Relaxed point defects in AgAu2 (Immm)

Each is one defect in a periodic cell, named by the atoms that it adds and removes. Nearby atoms may have rearranged, and its site needn't be the most stable one. Unless it was free, the lattice is the bulk crystal's, which may come from another functional.

U in place of one Ag atom (Ag15Au32U, net moment 3 μB), relaxed in r2SCAN:
48
Lattice="-5.7707 8.3197 0 -5.7707 -8.3197 0 5.7707 0 8.716" pbc="T T T"
Ag -5.771 -4.195 0
Ag -2.885 -4.16 0
Ag -8.538 0 0
Ag -5.771 0 0
Ag -3.003 0 0
U 0 0 0
Ag -5.771 4.195 0
Ag -2.885 4.16 0
Au -7.197 -2.107 1.443
Au -4.344 -2.107 1.443
Au -7.197 2.107 1.443
Au -4.344 2.107 1.443
Au -4.28 -6.203 1.483
Au -1.491 -2.116 1.483
Au -1.491 2.116 1.483
Au -4.28 6.203 1.483
Au -5.771 0 2.846
Au -5.771 -4.171 2.918
Au -2.885 -4.16 2.944
Au -8.665 0 2.917
Au -2.877 0 2.917
Au -5.771 4.171 2.918
Au -2.885 4.16 2.944
Au 0 0 3.007
Ag -7.208 -2.075 4.328
Ag -4.333 -2.075 4.328
Ag -7.208 2.075 4.328
Ag -4.333 2.075 4.328
Ag -1.437 -2.075 4.388
Ag 1.437 -2.075 4.388
Ag -1.437 2.075 4.388
Ag 1.437 2.075 4.388
Au -5.771 0 5.709
Au -2.885 -4.16 5.772
Au 0 -4.171 5.798
Au -2.894 0 5.799
Au 2.894 0 5.799
Au -2.885 4.16 5.772
Au 0 4.171 5.798
Au 0 0 5.87
Au -1.491 -6.203 7.233
Au -4.28 -2.116 7.233
Au -4.28 2.116 7.233
Au -1.491 6.203 7.233
Au -1.426 -2.107 7.273
Au 1.426 -2.107 7.273
Au -1.426 2.107 7.273
Au 1.426 2.107 7.273
